Relaxed structures from a DFT study of the Frank partial of interstitial type in CdTe (F-43m)

They can include metastable forms and reference structures, such as a clean host or a free molecule. Learned potentials proposed many of the starting structures, and made any amorphous part.

A clean dipole's atoms and cell (156 Cd and 156 Te atoms), relaxed in r2SCAN:
312
Lattice="24.0048 -24.5056 -0.2135 24.298 24.5056 -0.0906 0 0 9.274" pbc="T T T"
Te 44.315 1.428 -0.265
Te 25.198 -19.263 -0.163
Cd 27.889 -18.395 -0.152
Cd 19.907 -18.31 -0.172
Te 27.954 -15.582 -0.162
Cd 22.591 -14.54 -0.174
Te 30.722 -12.116 -0.182
Cd 33.5 -11.526 -0.222
Cd 25.343 -10.835 -0.182
Te 33.44 -8.657 -0.21
Cd 36.197 -8.03 -0.214
Cd 28.146 -7.197 -0.188
Te 36.151 -5.152 -0.15
Te 28.226 -4.342 -0.176
Cd 30.974 -3.527 -0.178
Cd 25.618 0.429 -0.151
Cd 41.673 2.33 -0.17
Te 33.813 3.291 -0.184
Cd 28.371 4.194 -0.152
Cd 36.083 5.104 -0.203
Te 28.408 7.05 -0.161
Cd 25.061 -22.081 -0.117
Cd 30.727 -14.956 -0.145
Te 31.056 -0.632 -0.124
Cd 33.759 0.315 -0.148
Te 25.657 3.279 -0.136
Te 17.445 3.481 -0.077
Cd 20.177 4.313 -0.11
Te 20.229 7.166 -0.101
Cd 14.881 8.562 -0.062
Te 22.995 22.108 -0.072
Cd 3.765 -1.408 0.046
Cd 12.19 5.019 0.045
Te 12.124 7.899 -0.013
Te 14.825 11.419 -0.041
Te 6.399 -2.342 0.097
Te 9.348 4.735 0.149
Te 3.66 1.397 0.167
Cd 8.93 1.995 0.562
Te 11.176 0.271 0.884
Cd 37.821 2.026 0.908
Cd 10.59 -4.442 1.75
Cd 40.518 -1.366 1.942
Te 40.281 -5.83 2.016
Cd 43.025 -5.145 2.001
Te 15.955 -4.268 2.049
Te 43.129 -2.336 2.009
Cd 40.16 5.868 2.033
Cd 34.888 8.724 2.043
Te 21.232 -19.241 2.145
Te 15.92 -15.813 2.137
Te 23.93 -15.474 2.146
Cd 18.522 -14.639 2.134
Te 34.777 -12.629 2.094
Te 18.584 -11.796 2.12
Te 26.679 -11.792 2.137
Cd 13.243 -11.471 2.115
Cd 29.434 -11.067 2.136
Cd 21.26 -10.802 2.128
Te 37.479 -9.135 2.097
Te 13.402 -8.614 2.082
Te 29.457 -8.217 2.129
Te 21.327 -7.959 2.114
Cd 32.216 -7.495 2.112
Cd 15.897 -7.158 2.093
Cd 24.042 -7.062 2.127
Te 32.253 -4.615 2.139
Te 24.128 -4.218 2.131
Cd 26.867 -3.376 2.143
Cd 18.65 -3.244 2.099
Te 18.825 -0.385 2.108
Te 40.382 1.422 2.132
Cd 45.527 2.443 2.054
Cd 32.424 4.253 2.132
Te 37.616 4.571 2.098
Te 32.459 7.162 2.114
Te 35.054 11.578 2.07
Cd 29.741 11.823 2.123
Te 29.774 14.672 2.136
Cd 32.359 15.883 2.08
Te 23.842 -23.088 2.197
Cd 23.895 -18.297 2.154
Te 32.031 -15.976 2.175
Cd 26.637 -14.619 2.155
Te 8.104 -5.794 2.216
Cd 35.019 -3.878 2.188
Te 35.052 -0.936 2.198
Te 26.984 -0.522 2.169
Cd 29.706 0.372 2.193
Cd 21.536 0.511 2.152
Te 29.743 3.24 2.166
Te 21.55 3.361 2.204
Cd 24.279 4.215 2.185
Te 24.327 7.06 2.188
Cd 27.034 7.973 2.159
Cd 18.905 8.171 2.221
Te 27.069 10.818 2.162
Te 18.909 11.014 2.23
Cd 21.645 11.784 2.199
Te 21.648 14.613 2.204
Cd 24.346 15.487 2.177
Cd 16.273 15.859 2.238
Te 24.306 18.312 2.195
Cd 26.967 19.264 2.166
Cd 24.23 23.104 2.248
Cd 13.569 0.897 2.261
Cd 16.155 4.581 2.254
Te 16.154 7.45 2.253
Cd 10.834 9.006 2.307
Cd 13.536 12.51 2.283
Te 2.548 -2.417 2.364
Cd 7.593 -1.351 2.41
Te 13.409 3.817 2.352
Te 5.205 5.17 2.383
Cd 4.874 2.392 2.484
Cd 8.002 5.695 2.463
Te 10.368 -1.755 2.563
Te 7.465 1.4 2.835
Cd 37.162 0.04 3.903
Te 12.145 -4.984 4.157
Cd 38.964 -4.86 4.336
Te 39.085 -2.064 4.267
Cd 44.386 -1.382 4.33
Te 14.642 -12.247 4.435
Te 22.63 -11.709 4.448
Cd 33.5 -11.526 4.415
Cd 17.194 -10.929 4.438
Te 33.439 -8.657 4.427
Te 17.277 -8.064 4.414
Te 25.403 -7.998 4.446
Cd 36.197 -8.03 4.423
Cd 11.998 -7.843 4.403
Cd 28.146 -7.197 4.449
Cd 19.953 -7.042 4.431
Te 20.025 -4.188 4.42
Cd 14.58 -3.312 4.363
Cd 22.749 -3.287 4.448
Cd 17.485 0.594 4.42
Te 44.315 1.428 4.372
Cd 36.083 5.103 4.434
Te 41.585 5.141 4.358
Te 36.288 7.971 4.359
Cd 31.079 8.077 4.434
Cd 38.787 9.406 4.366
Te 31.133 10.953 4.439
Cd 33.65 12.339 4.391
Cd 25.061 -22.081 4.52
Te 25.198 -19.263 4.474
Cd 27.89 -18.395 4.485
Cd 19.907 -18.31 4.465
Te 27.954 -15.582 4.475
Te 19.913 -15.489 4.454
Cd 30.727 -14.956 4.492
Cd 22.591 -14.54 4.463
Te 30.722 -12.116 4.455
Cd 25.343 -10.835 4.455
Te 9.508 -9.318 4.488
Te 36.151 -5.152 4.486
Te 28.226 -4.341 4.461
Cd 30.974 -3.527 4.459
Te 31.058 -0.632 4.513
Te 14.814 -0.373 4.465
Te 22.892 -0.44 4.471
Cd 33.761 0.314 4.489
Cd 25.618 0.429 4.486
Cd 41.673 2.331 4.467
Te 25.657 3.279 4.501
Te 33.813 3.291 4.453
Cd 28.371 4.194 4.485
Cd 20.177 4.313 4.527
Te 28.408 7.05 4.476
Te 20.229 7.166 4.536
Cd 22.958 7.99 4.509
Te 22.987 10.83 4.515
Cd 25.691 11.718 4.484
Te 25.692 14.553 4.493
Cd 28.365 15.504 4.458
Cd 20.325 15.574 4.525
Te 28.303 18.33 4.48
Te 20.318 18.392 4.531
Cd 22.999 19.281 4.516
Cd 6.624 -5.134 4.553
Te 17.445 3.481 4.56
Te 12.124 7.899 4.624
Cd 14.881 8.562 4.575
Te 14.825 11.419 4.596
Cd 17.598 12.028 4.552
Te 17.581 14.858 4.555
Te 22.995 22.108 4.565
Te 6.399 -2.342 4.735
Cd 3.765 -1.408 4.684
Cd 12.19 5.019 4.682
Te 3.66 1.397 4.804
Te 9.348 4.734 4.786
Cd 8.93 1.995 5.199
Te 11.175 0.268 5.521
Cd 37.817 2.026 5.555
Cd 10.59 -4.442 6.386
Cd 43.025 -5.144 6.638
Te 43.129 -2.336 6.646
Cd 40.517 -1.366 6.578
Te 34.777 -12.629 6.731
Te 37.479 -9.135 6.734
Te 13.402 -8.614 6.719
Cd 32.215 -7.496 6.749
Cd 15.897 -7.158 6.731
Te 40.281 -5.83 6.653
Te 15.955 -4.268 6.686
Cd 18.65 -3.244 6.736
Te 18.825 -0.385 6.745
Cd 45.526 2.443 6.691
Te 37.617 4.574 6.735
Cd 40.162 5.869 6.67
Cd 34.889 8.723 6.68
Te 35.054 11.577 6.707
Cd 32.359 15.882 6.717
Te 23.841 -23.088 6.834
Te 21.232 -19.241 6.782
Cd 23.895 -18.297 6.791
Te 32.031 -15.976 6.812
Te 15.92 -15.813 6.774
Te 23.93 -15.475 6.783
Cd 18.522 -14.638 6.771
Cd 26.636 -14.62 6.793
Te 18.584 -11.796 6.758
Te 26.679 -11.792 6.774
Cd 13.243 -11.471 6.752
Cd 29.434 -11.068 6.773
Cd 21.261 -10.802 6.765
Te 29.457 -8.218 6.766
Te 21.327 -7.959 6.751
Cd 24.042 -7.062 6.764
Te 32.252 -4.615 6.776
Te 24.128 -4.218 6.768
Cd 35.019 -3.881 6.825
Cd 26.867 -3.376 6.78
Te 35.048 -0.939 6.837
Te 26.984 -0.522 6.806
Cd 29.706 0.372 6.829
Cd 21.536 0.511 6.79
Te 40.383 1.422 6.769
Te 29.743 3.24 6.803
Te 21.55 3.361 6.841
Cd 24.279 4.215 6.822
Cd 32.424 4.253 6.769
Te 24.327 7.06 6.825
Te 32.459 7.162 6.751
Cd 27.034 7.973 6.797
Te 27.069 10.818 6.8
Cd 21.645 11.784 6.836
Cd 29.741 11.823 6.76
Te 21.648 14.613 6.842
Te 29.774 14.672 6.773
Cd 24.346 15.487 6.814
Te 24.306 18.312 6.832
Cd 26.967 19.264 6.803
Te 8.104 -5.794 6.853
Cd 13.568 0.896 6.897
Cd 16.154 4.581 6.891
Te 16.153 7.45 6.89
Cd 18.904 8.171 6.858
Cd 10.834 9.006 6.944
Te 18.909 11.014 6.867
Cd 13.536 12.51 6.92
Cd 16.273 15.859 6.876
Cd 24.23 23.104 6.885
Te 2.548 -2.417 7.001
Cd 7.595 -1.351 7.046
Te 13.409 3.816 6.989
Te 5.205 5.17 7.02
Cd 4.874 2.392 7.121
Cd 8.002 5.695 7.1
Te 10.37 -1.756 7.203
Te 7.465 1.399 7.472
Cd 37.16 0.037 8.535
Te 12.145 -4.984 8.794
Te 39.085 -2.064 8.905
Cd 11.998 -7.843 9.04
Cd 38.964 -4.86 8.972
Cd 14.58 -3.312 9
Cd 44.386 -1.382 8.967
Te 41.586 5.141 8.996
Te 36.287 7.972 8.997
Cd 38.787 9.406 9.003
Cd 33.65 12.339 9.028
Te 19.913 -15.489 9.091
Te 14.641 -12.247 9.072
Te 22.63 -11.709 9.085
Cd 17.194 -10.929 9.075
Te 9.508 -9.318 9.125
Te 17.278 -8.065 9.051
Te 25.403 -7.998 9.083
Cd 19.954 -7.042 9.068
Te 20.025 -4.188 9.057
Cd 22.75 -3.287 9.085
Te 14.814 -0.373 9.102
Te 22.892 -0.44 9.108
Cd 17.485 0.595 9.057
Cd 22.958 7.99 9.146
Cd 31.079 8.078 9.071
Te 31.133 10.953 9.076
Cd 25.691 11.718 9.121
Te 25.692 14.553 9.13
Cd 28.365 15.504 9.095
Te 28.303 18.331 9.117
Cd 6.624 -5.134 9.19
Te 22.987 10.83 9.152
Cd 17.598 12.028 9.189
Te 17.581 14.858 9.192
Cd 20.325 15.574 9.162
Te 20.318 18.392 9.168
Cd 22.999 19.281 9.153

The stacking fault alone (7 Cd and 7 Te atoms), relaxed in r2SCAN:
14
Lattice="4.0158 0 2.3185 0 26.5169 0 0 0 4.637" pbc="T T T"
Cd 2.342 9.945 2.319
Te 2.342 12.785 2.319
Cd 2.342 21.306 2.319
Te 2.342 24.151 2.319
Te 3.681 1.419 4.637
Cd 1.004 2.369 4.637
Te 1.004 5.214 4.637
Cd 3.681 6.16 4.637
Te 3.681 8.999 4.637
Cd 1.004 13.731 4.637
Te 1.004 16.57 4.637
Cd 3.681 17.516 4.637
Te 3.681 20.356 4.637
Cd 3.681 25.097 4.637

A clean dipole's atoms and cell (156 Cd and 156 Te atoms), relaxed in r2SCAN:
312
Lattice="24.0839 -24.558 -0.1189 24.0624 24.558 -0.309 0 0 9.274" pbc="T T T"
Te 44.247 1.408 -0.396
Cd 36.153 -7.991 -0.273
Cd 30.893 -3.483 -0.253
Cd 41.604 2.314 -0.296
Te 33.647 3.297 -0.288
Cd 28.178 4.206 -0.263
Cd 35.933 5.073 -0.301
Te 28.19 7.061 -0.279
Te 30.91 10.966 -0.309
Cd 33.429 12.352 -0.346
Te 25.533 14.591 -0.278
Cd 28.2 15.579 -0.295
Te 28.201 18.413 -0.275
Cd 22.87 19.321 -0.274
Te 22.882 22.148 -0.255
Te 27.925 -15.587 -0.161
Cd 30.654 -14.844 -0.192
Te 36.102 -5.113 -0.223
Te 30.939 -0.593 -0.219
Cd 33.656 0.327 -0.245
Te 25.243 -19.337 -0.106
Cd 19.989 -18.394 -0.084
Cd 27.897 -18.404 -0.137
Te 19.946 -15.577 -0.106
Cd 22.604 -14.587 -0.13
Cd 25.31 -22.166 -0.037
Te 9.527 -9.358 -0.009
Cd 11.977 -7.8 -0.04
Cd 6.754 -5.056 0.05
Te 12.034 -4.933 0.019
Te 9.177 4.74 0.028
Cd 11.943 5.266 -0.046
Cd 4.116 -1.419 0.076
Te 6.807 -2.238 0.169
Te 3.853 1.393 0.151
Cd 9.074 1.891 0.312
Te 10.94 -0.217 0.452
Cd 37.734 2.004 0.844
Cd 40.485 -1.371 1.826
Cd 13.236 0.693 1.766
Te 40.239 -5.824 1.941
Cd 42.986 -5.149 1.932
Te 43.1 -2.343 1.919
Cd 45.474 2.41 1.918
Cd 40.012 5.833 1.928
Cd 34.68 8.699 1.935
Te 34.711 -12.472 2.025
Te 37.436 -9.102 2.037
Cd 32.15 -7.439 2.046
Te 18.63 -0.447 2.033
Te 40.323 1.413 2.014
Cd 32.251 4.26 2.028
Te 37.466 4.549 2.003
Te 32.241 7.164 2.003
Cd 26.814 7.988 2.04
Te 26.861 10.833 2.037
Te 34.819 11.547 1.965
Cd 29.529 11.859 2.008
Te 29.58 14.71 2.022
Cd 24.19 15.527 2.039
Cd 32.16 15.948 1.991
Te 24.179 18.355 2.042
Cd 26.838 19.322 2.038
Cd 24.184 23.137 2.035
Te 31.954 -15.872 2.106
Te 26.646 -11.796 2.13
Cd 29.377 -11.012 2.104
Te 29.397 -8.168 2.081
Te 21.298 -8.011 2.127
Cd 23.992 -7.07 2.103
Te 32.179 -4.564 2.063
Te 15.999 -4.484 2.094
Te 24.054 -4.223 2.077
Cd 34.953 -3.86 2.115
Cd 26.78 -3.354 2.073
Cd 18.614 -3.317 2.083
Te 34.942 -0.921 2.112
Te 26.845 -0.499 2.065
Cd 29.57 0.397 2.095
Cd 21.339 0.474 2.06
Te 21.341 3.331 2.066
Te 29.562 3.262 2.057
Te 13.125 3.75 2.092
Cd 24.074 4.21 2.064
Cd 15.864 4.532 2.082
Te 24.107 7.057 2.062
Te 15.954 7.418 2.1
Cd 18.707 8.157 2.08
Cd 10.639 9.253 2.121
Te 18.736 11.006 2.085
Cd 21.468 11.8 2.06
Cd 13.417 12.593 2.134
Te 21.495 14.632 2.055
Cd 16.154 15.919 2.082
Te 21.314 -19.328 2.228
Te 29.18 -19.34 2.197
Cd 23.96 -18.353 2.211
Te 23.94 -15.528 2.185
Cd 18.549 -14.733 2.209
Cd 26.622 -14.625 2.162
Te 18.591 -11.894 2.192
Cd 13.261 -11.604 2.208
Cd 21.246 -10.856 2.16
Te 13.416 -8.757 2.191
Cd 15.922 -7.353 2.162
Cd 7.835 5.86 2.247
Te 24.034 -23.159 2.258
Te 15.951 -15.903 2.252
Te 8.183 -5.778 2.366
Cd 10.629 -4.235 2.414
Te 2.755 -2.406 2.356
Cd 5.078 2.42 2.468
Cd 7.804 -1.314 2.649
Te 7.703 1.49 2.732
Te 10.597 -1.464 3.09
Cd 37.091 0.029 3.774
Te 39.037 -2.062 4.146
Te 14.498 -0.616 4.1
Cd 44.404 -1.405 4.227
Te 41.446 5.103 4.243
Cd 11.947 5.321 4.207
Cd 38.917 -4.853 4.259
Cd 14.551 -3.549 4.344
Cd 17.147 0.452 4.323
Te 44.275 1.404 4.25
Cd 41.627 2.297 4.349
Cd 35.931 5.09 4.341
Te 36.078 7.953 4.256
Cd 30.861 8.084 4.322
Cd 38.577 9.383 4.259
Te 30.9 10.955 4.326
Cd 33.421 12.319 4.289
Cd 28.179 15.545 4.342
Te 30.664 -12.064 4.415
Cd 33.426 -11.434 4.365
Cd 25.309 -10.836 4.444
Te 33.38 -8.578 4.366
Te 25.357 -7.998 4.419
Cd 36.149 -7.998 4.363
Cd 28.081 -7.154 4.397
Cd 19.925 -7.106 4.448
Te 36.098 -5.12 4.416
Te 19.975 -4.25 4.411
Te 28.148 -4.302 4.391
Cd 30.893 -3.48 4.38
Cd 22.676 -3.31 4.401
Te 30.935 -0.59 4.42
Te 22.75 -0.457 4.361
Cd 33.651 0.331 4.398
Cd 25.472 0.434 4.385
Te 25.461 3.286 4.384
Te 33.649 3.302 4.35
Te 17.212 3.374 4.353
Cd 28.178 4.206 4.375
Cd 19.952 4.262 4.383
Te 20.003 7.125 4.402
Te 28.188 7.06 4.356
Cd 22.734 7.982 4.383
Te 11.969 8.158 4.394
Cd 14.759 8.632 4.415
Te 22.789 10.824 4.379
Cd 25.489 11.736 4.357
Cd 17.472 12.08 4.405
Te 25.512 14.571 4.358
Te 17.455 14.908 4.4
Cd 20.2 15.623 4.377
Te 20.204 18.439 4.368
Te 28.138 18.371 4.365
Cd 22.887 19.334 4.366
Te 22.947 22.16 4.374
Te 25.244 -19.317 4.539
Cd 19.994 -18.393 4.545
Cd 27.912 -18.4 4.536
Te 19.948 -15.577 4.523
Te 27.927 -15.587 4.486
Cd 30.673 -14.903 4.45
Cd 22.606 -14.591 4.504
Te 22.62 -11.759 4.474
Cd 17.197 -11.058 4.517
Te 17.284 -8.201 4.496
Cd 12.027 -8.079 4.534
Te 12.207 -5.243 4.537
Te 14.699 11.491 4.45
Cd 25.239 -22.139 4.581
Te 14.628 -12.326 4.567
Te 9.487 -9.402 4.62
Te 9.159 5.077 4.617
Cd 6.693 -5.137 4.667
Cd 3.863 -1.401 4.733
Te 3.767 1.409 4.736
Te 6.49 -2.344 4.867
Cd 9.123 2.32 5.03
Cd 37.735 2.01 5.433
Te 10.626 -1.805 6.209
Cd 40.489 -1.37 6.448
Te 43.104 -2.343 6.533
Cd 40.013 5.821 6.55
Te 40.235 -5.827 6.577
Cd 42.981 -5.15 6.564
Te 18.661 -0.458 6.585
Cd 13.116 -0.312 6.582
Te 40.307 1.413 6.644
Cd 45.492 2.414 6.571
Te 37.467 4.537 6.634
Te 32.242 7.169 6.641
Cd 34.679 8.713 6.578
Te 34.824 11.563 6.611
Cd 29.527 11.847 6.649
Cd 32.152 15.919 6.646
Te 34.715 -12.548 6.663
Cd 29.371 -11.006 6.722
Te 37.429 -9.109 6.675
Te 29.398 -8.162 6.712
Cd 32.15 -7.423 6.682
Cd 23.998 -7.073 6.741
Te 32.183 -4.551 6.7
Te 15.915 -4.399 6.725
Te 24.062 -4.226 6.717
Cd 26.787 -3.352 6.712
Cd 18.57 -3.33 6.723
Te 34.965 -0.907 6.747
Te 26.842 -0.498 6.713
Cd 29.567 0.397 6.737
Cd 21.366 0.48 6.663
Te 11.562 2.059 6.709
Te 21.333 3.334 6.707
Te 29.563 3.263 6.694
Cd 24.068 4.209 6.702
Cd 32.252 4.264 6.665
Te 13.112 4.383 6.694
Cd 16.066 4.477 6.702
Te 24.11 7.056 6.697
Te 15.917 7.388 6.742
Cd 26.817 7.984 6.678
Cd 18.681 8.147 6.72
Te 26.858 10.829 6.674
Te 18.727 10.996 6.723
Cd 21.461 11.791 6.7
Te 21.492 14.625 6.695
Te 29.573 14.695 6.659
Cd 24.187 15.523 6.68
Cd 16.148 15.915 6.718
Te 24.18 18.351 6.686
Cd 26.837 19.328 6.692
Cd 24.155 23.146 6.724
Te 31.962 -15.888 6.786
Te 23.936 -15.527 6.826
Cd 18.557 -14.747 6.846
Cd 26.615 -14.613 6.8
Te 18.604 -11.909 6.824
Te 26.64 -11.787 6.765
Cd 21.253 -10.857 6.794
Te 21.305 -8.013 6.765
Cd 15.878 -7.276 6.787
Cd 10.712 -4.536 6.836
Cd 34.959 -3.847 6.75
Cd 10.666 9.145 6.759
Cd 13.405 12.59 6.771
Te 24.054 -23.15 6.919
Te 21.304 -19.325 6.867
Cd 23.948 -18.352 6.855
Te 15.959 -15.917 6.868
Cd 13.25 -11.542 6.906
Te 13.375 -8.688 6.929
Te 8.156 -5.817 6.983
Cd 7.975 -1.326 7.038
Te 5.138 5.186 6.961
Cd 7.889 5.847 7.041
Te 2.723 -2.402 7.095
Cd 4.978 2.382 7.06
Te 7.608 1.428 7.204
Cd 37.104 0.032 8.44
Te 39.057 -2.059 8.781
Cd 38.921 -4.849 8.898
Cd 44.348 -1.4 8.867
Te 14.749 -0.656 8.895
Cd 17.353 0.468 8.916
Te 41.433 5.119 8.884
Te 36.079 7.935 8.888
Cd 38.591 9.33 8.884
Te 30.661 -12.022 9.045
Cd 33.432 -11.428 8.967
Te 33.385 -8.571 8.993
Cd 28.084 -7.162 9.036
Te 28.149 -4.308 9.03
Te 19.976 -4.245 9.032
Cd 22.677 -3.301 9.029
Te 22.716 -0.448 9.007
Cd 25.445 0.433 9.026
Te 25.46 3.285 9.019
Cd 19.949 4.276 9.029
Te 20.014 7.136 9.031
Cd 22.745 7.991 9.015
Cd 30.862 8.092 8.961
Te 22.799 10.834 9.016
Cd 25.499 11.754 8.994
Cd 17.456 12.065 9.044
Te 17.444 14.894 9.036
Cd 20.187 15.613 9.012
Te 20.188 18.43 9.002
Te 22.619 -11.756 9.116
Cd 17.213 -11.047 9.137
Cd 25.31 -10.838 9.088
Te 17.284 -8.191 9.092
Te 25.358 -8 9.061
Cd 19.925 -7.103 9.08
Cd 14.571 -3.54 9.1
Te 17.215 3.385 9.056
Te 11.933 8.106 9.115
Cd 14.721 8.61 9.074
Te 14.683 11.47 9.083
Te 14.674 -12.381 9.181
